Relaxed structures: Cmcm La3TaO7(001) on Pm-3m SrTiO3(110)

1 cell of La3TaO7(001) on 2 of SrTiO3(110), with [110] along [1-11]; the film is strained by +3.6% and −1.2% in the plane and −0.1% along its normal. The learned potential PET-MAD placed the film on the substrate, for up to three pairs of terminations. DFT then relaxed up to 6 Å on each side of the interface, with the rest of the substrate held and the rest of the film rigid, and the same atoms of each slab alone.

The interface (15 La, 77 O, 14 Sr, 5 Ta and 14 Ti atoms), relaxed in r2SCAN+rVV10:
125
Lattice="3.902 5.5182 0 -3.902 5.5182 0 0 0 51.2" pbc="T T F"
O -1.948 4.438 6.648
O 1.954 4.438 6.648
O 0.002 2.602 7.553
O 0.002 8.12 7.553
Sr 0.001 0.075 7.73
Ti -1.95 3.034 7.676
Ti 1.952 3.034 7.676
Sr 0.002 5.593 7.73
O -1.95 6.721 8.966
O 1.952 6.721 8.966
O -1.952 3.964 9.227
O 1.951 3.964 9.227
Sr 0.001 2.793 10.5
O 0 5.502 10.462
Ti -1.949 5.583 10.454
Ti 1.953 5.583 10.454
Sr 0.001 8.312 10.5
O 0 11.02 10.462
O -1.951 4.139 11.847
O 1.951 4.139 11.847
O -1.951 6.898 11.847
O 1.951 6.898 11.847
Sr 0 0 13.226
Ti -1.951 2.759 13.226
O 0 2.759 13.226
Ti 1.951 2.759 13.226
Sr 0 5.518 13.226
O 0 8.277 13.226
O -1.951 4.139 14.606
O 1.951 4.139 14.606
O -1.951 6.898 14.606
O 1.951 6.898 14.606
O 0 0 15.985
Sr 0 2.759 15.985
Ti -1.951 5.518 15.985
O 0 5.518 15.985
Ti 1.951 5.518 15.985
Sr 0 8.277 15.985
O -1.951 4.139 17.365
O 1.951 4.139 17.365
O -1.951 6.898 17.365
O 1.951 6.898 17.365
Sr 0 0 18.744
Ti -1.951 2.759 18.744
O 0 2.759 18.744
Ti 1.951 2.759 18.744
Sr 0 5.518 18.744
O 0 8.277 18.744
O 1.94 4.209 20.008
O -1.915 4.163 20.072
O 1.934 6.94 20.195
O -1.929 6.952 20.243
Sr -0.066 2.752 21.419
Sr 0.018 8.296 21.382
O 0.02 11 21.402
Ti 1.923 5.535 21.496
Ti -2.011 5.497 21.586
O 0.016 5.509 21.559
O 1.947 3.841 22.544
O -1.974 3.868 22.709
O 2.062 6.568 23.076
O -1.993 6.5 23.225
Ti 1.924 2.809 23.971
O 0.06 2.659 24.138
O -0.019 8.032 24.09
Ti 1.847 8.233 24.181
Sr 0.083 5.414 24.4
Sr -0.028 0.171 24.849
O 2.071 4.072 25.322
O -1.824 4.108 25.475
O 1.827 7.099 25.86
O 0.201 1.631 27.124
Ta -1.494 2.948 27.135
La 2.064 3.091 27.421
O -0.165 4.286 27.565
O 0.672 9.104 27.686
La -3.5 5.678 29.056
O 2.305 7.691 29.101
La 0.502 5.902 29.236
O -1.527 7 29.186
O 2.305 4.458 29.269
O -0.122 4.205 30.859
O 0.081 1.518 31.023
Ta -1.554 2.795 31.027
O -2.919 4.149 31.064
La -1.75 8.396 31.14
O 1.013 6.918 31.39
La 0.058 0.314 33.041
O -1.088 2.827 33.041
O 2.165 4.289 33.041
La 0.054 5.356 33.041
O -1.745 6.908 33.041
O -2.97 4.219 34.727
O 0.894 6.987 34.733
Ta -1.564 2.833 34.976
La -1.566 8.355 34.977
O -0.163 1.445 35.228
O -0.117 4.195 35.221
O 2.52 4.281 36.912
La -3.183 5.353 36.913
La 0.725 5.834 36.913
O -1.392 6.902 36.911
O 1.864 8.355 36.912
O -0.163 1.445 38.593
O -0.118 4.198 38.602
Ta -1.564 2.834 38.847
La -1.564 8.353 38.846
O -2.968 4.22 39.099
O 0.892 6.99 39.093
La 0.021 0.306 40.743
La 0.018 5.361 40.738
O -1.039 2.828 40.767
O 2.14 4.276 40.764
O -1.765 6.913 40.765
O -2.806 4.287 42.388
O 1.093 6.901 42.385
Ta -1.498 2.833 42.748
La -1.833 8.355 42.781
O -0.03 1.475 42.983
O -0.03 4.194 42.981
O 2.499 4.533 44.457
La -3.147 5.167 44.477
La 0.754 6.024 44.475
O -1.406 6.653 44.458
O 1.777 8.348 44.576

The strained slab of Cmcm La3TaO7(001) alone (15 La, 35 O and 5 Ta atoms), relaxed in r2SCAN+rVV10:
55
Lattice="3.902 5.5182 0 -3.902 5.5182 0 0 0 32" pbc="T T F"
O -0.153 2.972 7.06
O 0.562 6.963 7.284
La -1.375 8.208 7.529
O 0.708 9.524 7.513
Ta -1.816 2.627 7.813
O 2.518 6.605 8.857
O -1.553 6.736 9.305
O 2.343 3.956 9.419
La 0.473 5.475 9.363
O -1.607 3.562 9.527
La -3.445 5.332 9.537
O -0.04 1.5 11.288
Ta -1.552 2.837 11.418
O 0.082 4.151 11.361
O 0.958 7.015 11.367
La -1.763 8.252 11.437
O -2.878 4.243 11.748
La 0.064 0.273 13.389
O -1.082 2.786 13.389
O 2.172 4.248 13.389
La 0.06 5.316 13.389
O -1.738 6.867 13.389
O 0.9 6.946 15.08
O 0.938 9.697 15.075
Ta -1.558 2.792 15.323
La -1.559 8.314 15.325
O -0.156 1.404 15.575
O -0.11 4.154 15.569
O 2.526 4.24 17.26
La -3.176 5.312 17.26
La 0.731 5.793 17.26
O -1.386 6.861 17.259
O 1.871 8.314 17.26
O -0.157 1.404 18.941
O -0.112 4.157 18.95
Ta -1.557 2.793 19.194
La -1.557 8.312 19.194
O 0.899 6.949 19.44
O 0.94 9.698 19.446
La 0.028 0.265 21.091
O -1.033 2.787 21.114
O 2.147 4.235 21.111
La 0.025 5.321 21.086
O -1.758 6.872 21.113
O -2.8 4.246 22.735
O 1.099 6.86 22.733
Ta -1.491 2.792 23.095
La -1.827 8.314 23.129
O -0.023 1.434 23.331
O -0.023 4.153 23.328
O 2.506 4.492 24.805
La -3.141 5.126 24.824
La 0.761 5.983 24.822
O -1.399 6.612 24.805
O 1.784 8.307 24.924

The interface (15 La, 77 O, 14 Sr, 5 Ta and 14 Ti atoms), relaxed in r2SCAN+rVV10:
125
Lattice="3.902 5.5182 0 -3.902 5.5182 0 0 0 51.84" pbc="T T F"
O -1.948 4.438 6.779
O 1.954 4.438 6.779
O 0.002 2.602 7.685
O 0.002 8.12 7.685
Ti -1.95 3.034 7.808
Ti 1.952 3.034 7.808
Sr 0.001 0.075 7.862
Sr 0.002 5.593 7.862
O -1.95 6.721 9.098
O 1.952 6.721 9.098
O -1.952 3.964 9.358
O 1.951 3.964 9.358
Sr 0.001 2.793 10.632
O 0 5.502 10.593
Ti -1.949 5.583 10.585
Ti 1.953 5.583 10.585
Sr 0.001 8.312 10.632
O 0 11.02 10.593
O -1.951 4.139 11.978
O 1.951 4.139 11.978
O -1.951 6.898 11.978
O 1.951 6.898 11.978
Sr 0 0 13.358
Ti -1.951 2.759 13.358
O 0 2.759 13.358
Ti 1.951 2.759 13.358
Sr 0 5.518 13.358
O 0 8.277 13.358
O -1.951 4.139 14.737
O 1.951 4.139 14.737
O -1.951 6.898 14.737
O 1.951 6.898 14.737
O 0 0 16.117
Sr 0 2.759 16.117
Ti -1.951 5.518 16.117
O 0 5.518 16.117
Ti 1.951 5.518 16.117
Sr 0 8.277 16.117
O -1.951 4.139 17.497
O 1.951 4.139 17.497
O -1.951 6.898 17.497
O 1.951 6.898 17.497
Sr 0 0 18.876
Ti -1.951 2.759 18.876
O 0 2.759 18.876
Ti 1.951 2.759 18.876
Sr 0 5.518 18.876
O 0 8.277 18.876
O -1.953 4.169 20.178
O 1.972 4.178 20.16
O -1.976 6.94 20.362
O 1.977 6.939 20.363
Sr -0.028 2.773 21.47
O 0.011 5.507 21.532
Sr -0.008 8.296 21.519
Ti -1.953 5.542 21.689
Ti 1.906 5.539 21.699
O 0.015 10.967 21.673
O 1.87 3.793 22.702
O -1.905 3.826 22.762
O -1.912 6.517 23.296
O 1.981 6.51 23.308
Ti 1.91 2.8 24.163
O 0.016 8.086 24.243
Ti 1.902 8.323 24.203
O 0.032 2.458 24.559
Sr -3.833 5.461 24.601
O 2.099 4.114 25.397
Sr 0.091 5.492 25.437
O -1.962 4.036 25.553
O 0.422 7.192 27.312
O -0.213 0.339 27.437
La -1.293 2.666 27.55
O 0.454 4.163 27.645
La -1.216 8.928 27.616
O -2.14 4.394 29.074
O -2.042 7.138 29.102
Ta -3.568 5.827 29.31
La 0.045 5.761 29.331
O -0.948 1.734 29.701
O 2.917 4.413 29.701
La 1.887 2.796 31.327
La -2.023 3.283 31.331
O 0.108 4.35 31.305
O -3.051 5.809 31.3
O 0.111 7.244 31.296
O -1.127 1.647 32.982
O 2.813 4.415 32.977
Ta -3.585 5.802 33.225
La 0.315 5.798 33.227
O -2.137 4.439 33.471
O -2.183 7.189 33.477
O -0.156 0.279 35.162
La -1.296 2.8 35.162
O 0.499 4.354 35.162
O 0.489 7.251 35.161
La -1.302 8.8 35.162
O -2.184 7.19 36.843
O -2.139 4.437 36.852
Ta -3.585 5.8 37.096
La 0.317 5.799 37.096
O -1.129 1.645 37.342
O 2.815 4.414 37.348
La 1.939 2.802 39.031
La -1.967 3.278 39.032
O 0.144 4.345 39.032
O -3.109 5.808 39.032
O 0.136 7.245 39.032
O 2.662 4.457 40.708
O 2.664 7.143 40.734
Ta -3.613 5.8 40.918
La 0.552 5.8 40.938
O -2.327 4.378 41.228
O -2.345 7.231 41.23
O 3.668 5.759 42.855
O 0.417 7.235 42.945
O 0.421 4.416 42.976
La -1.412 8.777 43.01
La -1.395 2.838 43.068
O -1.935 4.538 44.623
Ta -3.589 5.767 44.645
O -2.038 7.081 44.558
La -0.056 5.858 44.729
O -0.952 1.572 45.086
O -0.76 9.807 45.068

The strained slab of Cmcm La3TaO7(001) alone (15 La, 35 O and 5 Ta atoms), relaxed in r2SCAN+rVV10:
55
Lattice="3.902 5.5182 0 -3.902 5.5182 0 0 0 30.72" pbc="T T F"
O 3.64 5.78 6.57
La -1.248 2.581 6.683
O 0.477 4.091 6.658
O 0.476 7.469 6.659
La -1.248 8.976 6.678
O -2.057 7.141 8.146
O -2.057 4.417 8.151
Ta -3.521 5.779 8.395
La 0.04 5.778 8.353
O -0.92 1.71 8.776
O 2.982 4.33 8.773
La 1.897 2.778 10.392
La -2.008 3.258 10.399
O 0.121 4.334 10.36
O -3.045 5.783 10.373
O 0.118 7.218 10.36
O 2.817 4.392 12.046
O -1.123 1.625 12.051
Ta -3.58 5.779 12.294
La 0.32 5.775 12.296
O -2.133 4.416 12.54
O -2.179 7.167 12.546
O -0.152 0.257 14.231
La -1.292 2.777 14.231
O 0.503 4.331 14.231
O 0.493 7.228 14.23
La -1.297 8.777 14.231
O -2.135 4.414 15.921
O -2.18 7.167 15.912
Ta -3.58 5.777 16.165
La 0.322 5.776 16.165
O -1.124 1.622 16.411
O 2.819 4.391 16.417
La 1.943 2.78 18.1
La -1.963 3.255 18.101
O 0.149 4.322 18.1
O -3.105 5.785 18.101
O 0.141 7.222 18.101
O 2.667 4.435 19.777
O 2.669 7.12 19.803
Ta -3.609 5.777 19.987
La 0.557 5.777 20.008
O -2.322 4.355 20.297
O -2.341 7.208 20.299
O 3.673 5.736 21.924
O 0.425 4.393 22.045
O 0.421 7.212 22.014
La -1.39 2.816 22.137
La -1.407 8.754 22.079
O -2.033 7.058 23.627
O -1.931 4.516 23.692
Ta -3.585 5.744 23.714
La -0.052 5.835 23.798
O -0.756 9.784 24.137
O -0.948 1.55 24.155
